Relaxed structures from a DFT study of a vacancy of W in free-standing monolayer WSe2 (2H) under 4% biaxial tension

They can include metastable forms and reference structures, such as a clean host or a free molecule. Learned potentials proposed many of the starting structures, and made any amorphous part.

A slab (Se72W35, charge +1, net moment 3 μB), relaxed in HSE06:
107
Lattice="20.5122 0 0 -10.2561 17.7641 0 0 0 19" pbc="T T F"
Se -5.036 16.738 7.847
Se 5.036 16.737 7.847
Se 3.373 1.96 7.918
Se 6.836 1.98 7.881
Se 10.256 1.978 7.877
Se 13.677 1.98 7.881
Se 17.14 1.959 7.918
Se 0 2.219 7.883
Se 5.131 4.931 7.879
Se 8.547 4.93 7.883
Se 11.966 4.93 7.883
Se 15.382 4.931 7.88
Se -1.724 5.059 7.861
Se 1.724 5.058 7.861
Se -3.427 7.925 7.878
Se 0 7.95 7.874
Se 3.427 7.925 7.878
Se 6.839 7.885 7.879
Se 10.256 7.881 7.879
Se 13.673 7.885 7.879
Se -5.113 10.838 7.873
Se 5.113 10.837 7.873
Se 8.541 10.83 7.884
Se 11.971 10.83 7.884
Se -1.705 10.869 7.876
Se 1.705 10.869 7.876
Se -6.773 13.754 7.862
Se -3.393 13.802 7.881
Se 0 13.817 7.873
Se 3.393 13.802 7.881
Se 6.773 13.753 7.862
Se 10.256 13.787 7.887
Se -1.691 16.778 7.88
Se 1.691 16.778 7.88
Se -8.461 16.724 8.022
Se 8.459 16.722 8.019
W 6.861 0 9.5
W 10.256 0.011 9.5
W 13.651 0 9.5
W 5.124 2.962 9.5
W 8.55 2.956 9.5
W 11.963 2.956 9.5
W 15.389 2.961 9.5
W -1.68 3.139 9.499
W 1.681 3.139 9.5
W 6.834 5.917 9.5
W 10.256 5.915 9.5
W 13.679 5.917 9.5
W -3.439 5.963 9.501
W 0 6 9.5
W 3.44 5.963 9.5
W -1.712 8.91 9.5
W 1.712 8.91 9.5
W 5.134 8.883 9.5
W 8.546 8.862 9.5
W 11.966 8.862 9.5
W 15.379 8.883 9.501
W -6.811 11.804 9.5
W -3.412 11.832 9.5
W 3.411 11.832 9.5
W 6.81 11.803 9.5
W 10.256 11.816 9.5
W 0 11.853 9.5
W -8.462 14.669 9.5
W 8.461 14.669 9.5
W -5.094 14.789 9.5
W -1.692 14.801 9.5
W 1.692 14.801 9.5
W 5.094 14.788 9.5
W -6.68 17.677 9.5
W 6.681 17.676 9.5
Se -8.462 16.724 10.977
Se 8.46 16.723 10.979
Se 3.373 1.96 11.082
Se 6.836 1.98 11.119
Se 10.256 1.978 11.124
Se 13.677 1.98 11.119
Se 17.14 1.959 11.081
Se 0.001 2.214 11.113
Se 5.131 4.931 11.121
Se 8.547 4.93 11.117
Se 11.966 4.93 11.117
Se 15.382 4.931 11.121
Se -1.724 5.057 11.139
Se 1.725 5.058 11.139
Se -3.427 7.925 11.123
Se 0 7.95 11.126
Se 3.427 7.925 11.122
Se 6.839 7.885 11.121
Se 10.256 7.881 11.121
Se 13.673 7.885 11.121
Se -5.113 10.838 11.127
Se 5.113 10.837 11.127
Se 8.541 10.83 11.116
Se 11.971 10.83 11.117
Se -1.705 10.869 11.125
Se 1.705 10.869 11.124
Se -6.774 13.754 11.138
Se -3.394 13.802 11.119
Se 0 13.817 11.127
Se 3.393 13.802 11.119
Se 6.773 13.753 11.138
Se 10.256 13.787 11.113
Se -1.691 16.778 11.12
Se 1.691 16.778 11.12
Se -5.037 16.738 11.153
Se 5.037 16.738 11.152

A slab (Se72W35, charge +1, net moment 5 μB), relaxed in HSE06:
107
Lattice="20.5122 0 0 -10.2561 17.7641 0 0 0 19" pbc="T T F"
Se -1.728 5.057 7.843
Se 5.014 16.732 7.845
Se 3.442 1.98 7.893
Se 6.857 1.982 7.885
Se 10.259 1.98 7.877
Se 13.667 1.982 7.88
Se 17.114 1.962 7.913
Se 8.553 4.938 7.88
Se 11.964 4.936 7.884
Se 15.373 4.938 7.879
Se 1.735 5.049 7.854
Se 5.142 4.952 7.881
Se -3.43 7.92 7.88
Se 0 7.938 7.88
Se 3.427 7.927 7.872
Se 6.841 7.893 7.88
Se 10.257 7.888 7.88
Se 13.671 7.891 7.876
Se -5.114 10.838 7.874
Se 5.106 10.833 7.872
Se 8.539 10.835 7.882
Se 11.968 10.836 7.885
Se -1.708 10.863 7.874
Se 1.7 10.862 7.876
Se 6.752 13.738 7.855
Se -6.766 13.752 7.855
Se -3.395 13.803 7.884
Se -0.004 13.812 7.874
Se 3.383 13.796 7.88
Se 10.262 13.795 7.894
Se -5.035 16.749 7.855
Se -1.686 16.774 7.874
Se 1.683 16.775 7.88
Se 0.006 2.114 8.05
Se -8.464 16.73 8.053
Se 8.431 16.704 8.055
W 10.252 0.009 9.5
W 13.639 0.001 9.5
W 5.147 2.977 9.5
W 8.562 2.967 9.5
W 11.962 2.959 9.5
W 15.373 2.968 9.5
W 1.793 3.147 9.499
W -1.735 3.175 9.499
W 6.847 5.926 9.5
W 10.256 5.922 9.5
W 13.675 5.926 9.5
W -3.437 5.953 9.5
W -0.006 5.975 9.5
W 3.44 5.976 9.5
W -1.715 8.906 9.5
W 1.716 8.902 9.5
W 5.128 8.882 9.5
W 8.547 8.872 9.5
W 11.968 8.867 9.5
W 15.374 8.882 9.5
W -6.81 11.809 9.5
W -3.41 11.829 9.5
W -0.006 11.847 9.5
W 3.405 11.827 9.5
W 6.802 11.797 9.5
W 10.251 11.819 9.5
W 8.427 14.639 9.501
W -8.437 14.662 9.5
W -5.099 14.787 9.5
W -1.692 14.803 9.5
W 1.687 14.796 9.5
W 5.08 14.782 9.5
W -6.659 17.74 9.5
W 6.639 17.68 9.501
W -3.375 17.758 9.5
Se 0.006 2.111 10.945
Se -8.464 16.73 10.947
Se 8.429 16.703 10.95
Se 3.441 1.98 11.107
Se 6.857 1.982 11.116
Se 10.259 1.98 11.124
Se 13.667 1.982 11.121
Se 17.114 1.963 11.087
Se 8.553 4.938 11.12
Se 11.964 4.936 11.116
Se 15.373 4.938 11.121
Se 1.735 5.049 11.145
Se 5.142 4.952 11.118
Se -3.43 7.92 11.12
Se 0 7.937 11.12
Se 3.427 7.926 11.128
Se 6.841 7.893 11.12
Se 10.257 7.888 11.121
Se 13.671 7.891 11.124
Se -5.114 10.838 11.126
Se 5.105 10.833 11.128
Se 8.539 10.835 11.119
Se 11.968 10.836 11.116
Se -1.708 10.863 11.126
Se 1.699 10.862 11.124
Se 6.752 13.737 11.146
Se -6.766 13.752 11.145
Se -3.395 13.803 11.116
Se -0.005 13.812 11.126
Se 3.383 13.796 11.12
Se 10.263 13.794 11.107
Se -5.036 16.749 11.145
Se -1.686 16.774 11.126
Se 1.683 16.775 11.12
Se -1.728 5.057 11.156
Se 5.014 16.732 11.157

A slab (Se72W35, charge +1, net moment 1 μB), relaxed in HSE06:
107
Lattice="20.5122 0 0 -10.2561 17.7641 0 0 0 19" pbc="T T F"
Se 1.725 5.042 7.847
Se 6.751 13.75 7.845
Se 3.384 1.938 7.922
Se 6.836 1.98 7.881
Se 10.25 1.981 7.879
Se 13.654 1.982 7.883
Se 17.077 1.983 7.891
Se 5.133 4.932 7.882
Se 8.545 4.937 7.883
Se 11.955 4.941 7.88
Se 15.367 4.949 7.883
Se -1.728 5.026 7.863
Se -3.427 7.917 7.874
Se 0.001 7.929 7.88
Se 3.429 7.914 7.879
Se 6.842 7.893 7.878
Se 10.254 7.897 7.883
Se 13.666 7.898 7.879
Se -5.107 10.834 7.878
Se 5.117 10.838 7.879
Se -1.697 10.855 7.875
Se 1.708 10.857 7.873
Se 8.551 10.853 7.88
Se 11.961 10.855 7.88
Se -6.736 13.742 7.859
Se -3.372 13.79 7.875
Se 0.008 13.808 7.875
Se 3.39 13.8 7.879
Se 10.27 13.865 7.918
Se -8.34 16.656 7.888
Se -5.015 16.729 7.86
Se 5.04 16.749 7.862
Se -1.68 16.771 7.878
Se 1.687 16.774 7.874
Se 0.007 2.09 8.017
Se 8.449 16.714 8.015
W 10.26 0.006 9.5
W 5.126 2.961 9.501
W 8.544 2.961 9.5
W 11.951 2.969 9.5
W 15.366 2.972 9.5
W -1.768 3.106 9.501
W 1.713 3.149 9.502
W 3.434 5.948 9.501
W 6.836 5.925 9.5
W 10.252 5.925 9.5
W 13.662 5.931 9.5
W -3.439 5.962 9.5
W 0.005 5.966 9.501
W -1.714 8.896 9.5
W 1.716 8.9 9.5
W 5.136 8.878 9.5
W 8.543 8.882 9.5
W 11.965 8.886 9.5
W 15.382 8.877 9.5
W -6.811 11.806 9.5
W -3.396 11.827 9.5
W 0.007 11.839 9.5
W 3.407 11.83 9.5
W 6.822 11.818 9.499
W 10.256 11.846 9.499
W -8.376 14.736 9.498
W 8.385 14.707 9.499
W -5.062 14.766 9.5
W -1.683 14.793 9.5
W 1.696 14.802 9.5
W 5.093 14.778 9.499
W -6.694 17.651 9.503
W 6.682 17.744 9.5
W -3.373 17.761 9.5
W 3.375 17.762 9.5
Se 0.007 2.092 10.987
Se 8.451 16.714 10.983
Se 3.385 1.939 11.083
Se 6.836 1.979 11.12
Se 10.25 1.981 11.122
Se 13.654 1.982 11.117
Se 17.077 1.983 11.11
Se 5.134 4.933 11.12
Se 8.545 4.937 11.118
Se 11.955 4.941 11.12
Se 15.367 4.949 11.118
Se -1.729 5.026 11.138
Se -3.427 7.917 11.126
Se 0.001 7.929 11.121
Se 3.429 7.915 11.121
Se 6.842 7.894 11.123
Se 10.254 7.897 11.117
Se 13.666 7.898 11.122
Se -5.107 10.834 11.122
Se 5.117 10.839 11.12
Se -1.697 10.855 11.125
Se 1.708 10.857 11.126
Se 8.551 10.854 11.119
Se 11.96 10.856 11.119
Se -6.738 13.743 11.14
Se -3.372 13.79 11.125
Se 0.008 13.808 11.124
Se 3.39 13.8 11.12
Se 10.27 13.866 11.078
Se -8.338 16.659 11.113
Se -5.012 16.728 11.141
Se 5.04 16.749 11.138
Se -1.679 16.771 11.122
Se 1.687 16.774 11.126
Se 1.725 5.043 11.155
Se 6.752 13.751 11.153

A slab (Se72W35, charge +1, net moment 1 μB), relaxed in HSE06:
107
Lattice="20.5122 0 0 -10.2561 17.7641 0 0 0 19" pbc="T T F"
Se -5.027 16.737 7.846
Se 5.027 16.737 7.846
Se 3.368 1.961 7.92
Se 6.837 1.98 7.88
Se 10.256 1.979 7.877
Se 13.674 1.98 7.88
Se 17.141 1.963 7.918
Se -0.002 2.214 7.887
Se 5.131 4.93 7.88
Se 8.547 4.932 7.882
Se 11.965 4.932 7.882
Se 15.381 4.931 7.88
Se -1.724 5.059 7.86
Se 1.723 5.057 7.86
Se -3.427 7.924 7.878
Se 0 7.949 7.874
Se 3.427 7.924 7.877
Se 6.84 7.886 7.878
Se 10.256 7.883 7.879
Se 13.672 7.886 7.878
Se -5.113 10.838 7.874
Se 5.113 10.838 7.873
Se 8.543 10.833 7.882
Se 11.969 10.834 7.883
Se -1.705 10.867 7.875
Se 1.705 10.867 7.875
Se -6.768 13.753 7.862
Se -3.39 13.8 7.88
Se 0 13.815 7.873
Se 3.39 13.8 7.879
Se 6.768 13.754 7.862
Se 10.257 13.798 7.891
Se -1.688 16.777 7.879
Se 1.688 16.777 7.879
Se -8.44 16.722 8.013
Se 8.442 16.724 8.015
W 6.867 0.001 9.5
W 10.256 0.01 9.499
W 13.645 0.001 9.5
W 5.125 2.96 9.5
W 8.549 2.958 9.499
W 11.963 2.958 9.499
W 15.386 2.96 9.5
W -1.683 3.142 9.498
W 1.681 3.142 9.502
W 6.835 5.919 9.499
W 10.256 5.917 9.499
W 13.677 5.919 9.5
W -3.438 5.963 9.5
W 0 5.998 9.5
W 3.438 5.962 9.5
W -1.712 8.91 9.5
W 1.712 8.909 9.5
W 5.134 8.883 9.499
W 8.546 8.866 9.499
W 11.966 8.866 9.5
W 15.378 8.883 9.5
W -6.813 11.805 9.5
W -3.41 11.832 9.5
W 3.41 11.832 9.5
W 6.813 11.805 9.5
W 10.256 11.82 9.5
W 0 11.851 9.5
W -8.449 14.678 9.5
W 8.45 14.679 9.5
W -5.088 14.786 9.5
W -1.691 14.8 9.5
W 1.691 14.8 9.5
W 5.087 14.786 9.5
W -6.673 17.673 9.501
W 6.673 17.674 9.499
Se -8.439 16.723 10.988
Se 8.443 16.725 10.984
Se 3.37 1.962 11.082
Se 6.838 1.98 11.119
Se 10.256 1.979 11.122
Se 13.674 1.98 11.119
Se 17.142 1.963 11.08
Se 0.001 2.214 11.113
Se 5.131 4.931 11.119
Se 8.547 4.932 11.117
Se 11.965 4.932 11.117
Se 15.381 4.931 11.119
Se -1.724 5.057 11.14
Se 1.724 5.059 11.14
Se -3.427 7.924 11.122
Se 0 7.949 11.125
Se 3.427 7.924 11.121
Se 6.84 7.886 11.121
Se 10.256 7.883 11.12
Se 13.672 7.886 11.121
Se -5.113 10.838 11.126
Se 5.113 10.838 11.126
Se 8.543 10.833 11.117
Se 11.969 10.833 11.117
Se -1.704 10.867 11.124
Se 1.705 10.867 11.124
Se -6.767 13.753 11.138
Se -3.389 13.8 11.12
Se 0 13.815 11.126
Se 3.39 13.8 11.12
Se 6.768 13.753 11.138
Se 10.256 13.798 11.109
Se -1.688 16.777 11.12
Se 1.688 16.777 11.12
Se -5.026 16.737 11.154
Se 5.028 16.737 11.153

A slab (Se72W35, net moment 2 μB), relaxed in HSE06:
107
Lattice="20.5122 0 0 -10.2561 17.7641 0 0 0 19" pbc="T T F"
Se 8.359 16.62 7.827
Se 17.16 1.934 7.905
Se 6.829 1.977 7.902
Se 10.259 1.975 7.885
Se 13.688 1.973 7.876
Se -0.019 2.214 7.905
Se 5.133 4.923 7.892
Se 8.551 4.926 7.891
Se 11.974 4.928 7.888
Se 15.395 4.927 7.889
Se 1.722 5.034 7.887
Se -1.725 5.082 7.873
Se -3.426 7.925 7.89
Se 3.426 7.925 7.881
Se 6.842 7.884 7.884
Se 10.262 7.88 7.885
Se 13.679 7.883 7.89
Se -0.002 7.951 7.882
Se -5.114 10.838 7.884
Se 5.107 10.835 7.873
Se 8.544 10.833 7.883
Se 11.973 10.835 7.888
Se -1.711 10.866 7.885
Se 1.698 10.866 7.88
Se 6.754 13.733 7.862
Se -6.774 13.761 7.874
Se -3.399 13.802 7.893
Se -0.01 13.813 7.879
Se 3.377 13.792 7.87
Se 10.248 13.803 7.885
Se -5.05 16.742 7.875
Se 5.041 16.73 7.855
Se -1.7 16.776 7.891
Se 1.682 16.769 7.877
Se 3.355 1.958 7.97
Se -8.497 16.754 8.072
W 10.256 0.002 9.504
W 15.408 2.944 9.492
W 5.125 2.963 9.527
W 8.554 2.954 9.51
W 11.976 2.952 9.5
W -1.664 3.129 9.458
W 6.839 5.917 9.506
W 10.263 5.912 9.504
W 13.685 5.91 9.506
W -3.436 5.967 9.515
W 0.005 6.01 9.513
W 3.447 5.971 9.505
W -5.13 8.883 9.511
W -1.712 8.911 9.511
W 1.71 8.911 9.505
W 5.132 8.885 9.501
W 8.551 8.866 9.501
W 11.969 8.865 9.505
W -6.812 11.805 9.507
W -3.414 11.832 9.51
W 3.403 11.832 9.499
W 6.806 11.793 9.499
W 10.255 11.825 9.496
W -0.005 11.85 9.506
W -8.463 14.678 9.509
W 8.446 14.723 9.461
W -5.093 14.786 9.516
W -1.697 14.798 9.509
W 1.689 14.793 9.499
W 5.069 14.766 9.488
W 6.761 17.629 9.488
W -6.694 17.674 9.534
W -3.395 17.761 9.519
W 3.382 17.757 9.49
W 1.682 3.145 9.579
Se -8.471 16.709 11.01
Se 17.18 1.934 11.051
Se 3.39 1.957 11.128
Se 6.845 1.979 11.135
Se 10.269 1.974 11.124
Se 13.696 1.967 11.111
Se 0.05 2.237 11.145
Se 5.136 4.942 11.131
Se 8.554 4.931 11.122
Se 11.974 4.923 11.119
Se 15.391 4.912 11.122
Se -1.714 5.033 11.137
Se -3.426 7.925 11.135
Se 3.431 7.933 11.125
Se 6.843 7.89 11.121
Se 10.259 7.882 11.122
Se 13.674 7.881 11.126
Se 0.001 7.956 11.137
Se -5.117 10.839 11.136
Se 5.11 10.839 11.126
Se 8.545 10.838 11.116
Se 11.965 10.838 11.118
Se -1.707 10.869 11.133
Se 1.703 10.869 11.127
Se -6.78 13.752 11.148
Se -3.393 13.799 11.131
Se -0.001 13.814 11.13
Se 3.387 13.798 11.121
Se 6.773 13.76 11.11
Se 10.226 13.812 11.091
Se 5.042 16.734 11.115
Se 8.409 16.695 11.066
Se -1.686 16.774 11.13
Se 1.694 16.77 11.118
Se 1.74 5.1 11.157
Se -5.036 16.731 11.173

A slab (Se72W35, net moment 4 μB), relaxed in HSE06:
107
Lattice="20.5122 0 0 -10.2561 17.7641 0 0 0 19" pbc="T T F"
Se 17.138 1.948 7.919
Se 3.412 1.968 7.903
Se 6.845 1.978 7.887
Se 10.26 1.977 7.88
Se 13.68 1.975 7.881
Se 5.134 4.942 7.884
Se 8.551 4.934 7.882
Se 11.969 4.932 7.884
Se 15.385 4.929 7.881
Se -1.717 5.035 7.86
Se 1.724 5.03 7.867
Se -3.425 7.916 7.88
Se 0 7.936 7.877
Se 3.424 7.92 7.876
Se 6.841 7.892 7.882
Se 10.258 7.89 7.881
Se 13.674 7.889 7.879
Se -5.116 10.841 7.876
Se 5.109 10.838 7.875
Se 8.543 10.846 7.882
Se 11.966 10.846 7.885
Se -1.708 10.862 7.875
Se 1.7 10.86 7.877
Se -6.775 13.766 7.863
Se -3.396 13.803 7.881
Se -0.005 13.811 7.876
Se 3.382 13.795 7.876
Se 6.761 13.755 7.865
Se 10.258 13.825 7.901
Se -5.054 16.748 7.864
Se 5.036 16.733 7.859
Se -1.692 16.773 7.877
Se 1.687 16.772 7.88
Se 0.004 2.112 7.961
Se -8.47 16.733 7.996
Se 8.427 16.704 7.958
W 10.253 0.003 9.5
W 5.132 2.968 9.501
W 8.556 2.962 9.5
W 11.97 2.956 9.499
W 15.391 2.956 9.499
W -1.685 3.118 9.501
W 1.737 3.101 9.502
W 6.843 5.922 9.5
W 10.258 5.92 9.499
W 13.68 5.919 9.499
W -3.432 5.952 9.499
W -0.002 5.982 9.501
W 3.436 5.965 9.501
W -1.711 8.903 9.5
W 1.712 8.9 9.5
W 5.126 8.883 9.5
W 8.549 8.877 9.499
W 11.968 8.873 9.499
W 15.38 8.882 9.499
W -6.814 11.816 9.499
W -3.41 11.832 9.499
W -0.006 11.845 9.499
W 3.404 11.831 9.499
W 6.808 11.805 9.499
W 10.252 11.835 9.499
W -8.448 14.709 9.5
W 8.438 14.71 9.5
W -5.095 14.784 9.5
W -1.696 14.801 9.5
W 1.689 14.794 9.499
W 5.073 14.774 9.499
W -6.707 17.724 9.502
W 6.713 17.663 9.499
W -3.384 17.757 9.501
W 3.385 17.76 9.499
Se 0.003 2.113 11.042
Se -8.47 16.731 11.007
Se 8.426 16.703 11.042
Se 17.137 1.947 11.081
Se 3.413 1.968 11.101
Se 6.846 1.978 11.115
Se 10.261 1.977 11.119
Se 13.68 1.975 11.117
Se 5.135 4.943 11.118
Se 8.552 4.935 11.117
Se 11.969 4.932 11.114
Se 15.385 4.929 11.117
Se -1.718 5.037 11.141
Se 1.724 5.031 11.136
Se -3.426 7.917 11.119
Se 0 7.937 11.123
Se 3.424 7.921 11.125
Se 6.841 7.893 11.117
Se 10.258 7.89 11.117
Se 13.674 7.889 11.118
Se -5.116 10.841 11.122
Se 5.109 10.838 11.124
Se 8.543 10.845 11.116
Se 11.966 10.846 11.113
Se -1.708 10.862 11.123
Se 1.7 10.861 11.122
Se -6.775 13.765 11.137
Se -3.395 13.802 11.119
Se -0.005 13.811 11.124
Se 3.382 13.795 11.122
Se 6.761 13.755 11.134
Se 10.257 13.824 11.099
Se -5.053 16.747 11.139
Se 5.036 16.733 11.14
Se -1.691 16.773 11.123
Se 1.687 16.771 11.119

A slab (Se72W35, charge -1, net moment 1 μB), relaxed in r2SCAN+rVV10:
107
Lattice="20.5869 0 0 -10.2934 17.8287 0 0 0 19" pbc="T T F"
Se 8.394 16.711 7.816
Se 5.053 16.793 7.848
Se 17.206 1.948 7.881
Se 6.849 1.976 7.893
Se 10.29 1.98 7.88
Se 13.727 1.979 7.865
Se -0.035 2.192 7.877
Se 5.147 4.932 7.886
Se 8.577 4.945 7.884
Se 15.444 4.949 7.876
Se 1.727 5.031 7.878
Se 12.011 4.95 7.879
Se -1.735 5.086 7.859
Se 3.44 7.948 7.871
Se 6.868 7.917 7.879
Se 10.295 7.919 7.88
Se 13.724 7.921 7.88
Se -3.437 7.952 7.876
Se 0.002 7.969 7.871
Se -5.127 10.88 7.875
Se -1.71 10.9 7.875
Se 1.71 10.899 7.871
Se 5.131 10.877 7.869
Se 8.582 10.893 7.88
Se 12.01 10.894 7.881
Se -6.801 13.822 7.892
Se -3.4 13.846 7.879
Se 3.395 13.84 7.863
Se 6.794 13.798 7.865
Se -0.002 13.856 7.873
Se 10.31 13.903 7.904
Se -8.44 16.785 7.934
Se -5.058 16.802 7.89
Se -1.697 16.827 7.881
Se 1.688 16.825 7.868
Se 3.357 1.946 7.959
W -1.676 3.114 9.435
W 5.133 2.956 9.519
W 8.575 2.965 9.505
W 12.015 2.965 9.494
W 15.457 2.956 9.48
W 6.861 5.938 9.501
W 10.295 5.939 9.5
W 13.73 5.938 9.498
W -3.451 5.987 9.503
W 0.002 6.016 9.499
W 3.455 5.986 9.496
W -5.145 8.916 9.502
W -1.715 8.935 9.501
W 1.719 8.935 9.498
W 5.149 8.916 9.497
W 8.581 8.911 9.499
W 12.01 8.911 9.5
W -6.832 11.843 9.502
W 6.836 11.843 9.498
W -3.415 11.874 9.504
W 0.002 11.884 9.5
W 3.418 11.874 9.496
W 10.295 11.894 9.5
W -8.482 14.823 9.533
W -5.085 14.822 9.515
W -1.697 14.843 9.505
W 1.701 14.843 9.495
W 5.089 14.823 9.485
W 8.485 14.824 9.466
W -6.784 17.703 9.528
W 6.788 17.705 9.471
W -3.383 17.821 9.515
W 0.002 17.823 9.5
W 3.387 17.821 9.484
W 1.678 3.115 9.563
Se 17.232 1.948 11.04
Se 3.383 1.947 11.117
Se 6.862 1.979 11.134
Se 10.301 1.98 11.119
Se 13.741 1.976 11.106
Se 0.038 2.192 11.122
Se 5.146 4.949 11.123
Se 8.579 4.95 11.12
Se 12.013 4.946 11.115
Se 15.443 4.933 11.113
Se -1.723 5.03 11.12
Se 1.739 5.086 11.14
Se -3.436 7.948 11.128
Se 6.867 7.921 11.119
Se 10.295 7.919 11.119
Se 13.723 7.917 11.12
Se 0.002 7.968 11.128
Se 3.441 7.952 11.123
Se -5.127 10.877 11.131
Se -1.706 10.899 11.128
Se 1.713 10.899 11.124
Se 5.131 10.88 11.125
Se 8.58 10.893 11.119
Se 12.008 10.893 11.119
Se -6.79 13.798 11.135
Se -3.391 13.84 11.137
Se 3.404 13.847 11.121
Se 6.805 13.823 11.108
Se 0.007 13.856 11.127
Se 10.281 13.903 11.096
Se -1.684 16.825 11.132
Se 1.701 16.827 11.118
Se 5.063 16.803 11.109
Se 8.446 16.786 11.065
Se -8.389 16.711 11.184
Se -5.048 16.792 11.152

A slab (Se72W35, charge -1, net moment 3 μB), relaxed in r2SCAN+rVV10:
107
Lattice="20.5869 0 0 -10.2934 17.8287 0 0 0 19" pbc="T T F"
Se 17.237 1.932 7.922
Se 3.408 1.977 7.904
Se 6.868 1.982 7.883
Se 10.306 1.979 7.879
Se 13.748 1.973 7.881
Se 0.031 2.176 7.884
Se 8.588 4.948 7.88
Se 12.023 4.943 7.882
Se 15.458 4.933 7.882
Se -1.717 5.046 7.873
Se 5.155 4.956 7.879
Se 1.739 5.059 7.869
Se -3.433 7.947 7.876
Se 6.868 7.918 7.88
Se 10.301 7.915 7.88
Se 13.731 7.911 7.88
Se 0 7.969 7.872
Se 3.437 7.953 7.872
Se -5.136 10.881 7.875
Se -1.716 10.903 7.874
Se 1.703 10.901 7.874
Se 5.123 10.873 7.872
Se 8.578 10.883 7.879
Se 12.01 10.886 7.883
Se -6.805 13.82 7.861
Se 3.391 13.841 7.872
Se 6.78 13.79 7.869
Se -3.41 13.853 7.877
Se -0.008 13.861 7.874
Se 10.284 13.885 7.904
Se 8.425 16.711 7.885
Se -5.079 16.809 7.861
Se -1.7 16.833 7.875
Se 1.693 16.826 7.876
Se 5.065 16.791 7.873
Se -8.521 16.803 7.997
W 15.475 2.95 9.501
W 5.148 2.975 9.5
W 8.59 2.967 9.5
W 12.026 2.961 9.5
W -1.64 3.09 9.501
W 1.712 3.112 9.501
W 6.87 5.939 9.499
W 10.304 5.935 9.5
W 13.741 5.931 9.5
W -3.442 5.981 9.501
W 0.008 6.017 9.501
W 3.459 5.996 9.5
W -5.146 8.914 9.5
W -1.716 8.937 9.501
W 1.716 8.936 9.5
W 5.145 8.914 9.5
W 8.583 8.906 9.499
W 12.017 8.903 9.5
W 6.829 11.834 9.5
W -6.842 11.86 9.5
W -3.424 11.877 9.5
W -0.008 11.889 9.501
W 3.411 11.872 9.5
W 10.289 11.88 9.5
W -8.483 14.773 9.5
W -5.115 14.837 9.5
W 1.694 14.844 9.5
W 5.086 14.811 9.5
W 8.454 14.786 9.5
W -1.706 14.853 9.5
W 6.796 17.702 9.501
W -6.745 17.785 9.5
W -3.4 17.821 9.5
W -0.001 17.825 9.5
W 3.392 17.816 9.501
Se -8.521 16.803 11.003
Se 17.237 1.932 11.08
Se 3.409 1.977 11.096
Se 6.868 1.982 11.117
Se 10.305 1.98 11.12
Se 13.748 1.973 11.12
Se 0.032 2.178 11.12
Se 8.588 4.948 11.119
Se 12.022 4.943 11.118
Se 15.457 4.934 11.12
Se -1.717 5.046 11.129
Se 5.156 4.956 11.12
Se 1.74 5.06 11.132
Se -3.434 7.947 11.126
Se 6.869 7.918 11.119
Se 10.301 7.915 11.119
Se 13.73 7.911 11.121
Se 0.001 7.97 11.13
Se 3.438 7.953 11.128
Se -5.136 10.882 11.126
Se -1.716 10.903 11.127
Se 1.703 10.901 11.126
Se 5.123 10.873 11.128
Se 8.578 10.883 11.12
Se 12.009 10.886 11.117
Se -6.805 13.82 11.139
Se 3.391 13.841 11.129
Se 6.781 13.79 11.132
Se -3.411 13.853 11.123
Se -0.008 13.861 11.127
Se 10.284 13.885 11.096
Se 8.425 16.711 11.116
Se -5.079 16.809 11.139
Se -1.7 16.834 11.125
Se 1.693 16.827 11.125
Se 5.064 16.79 11.129
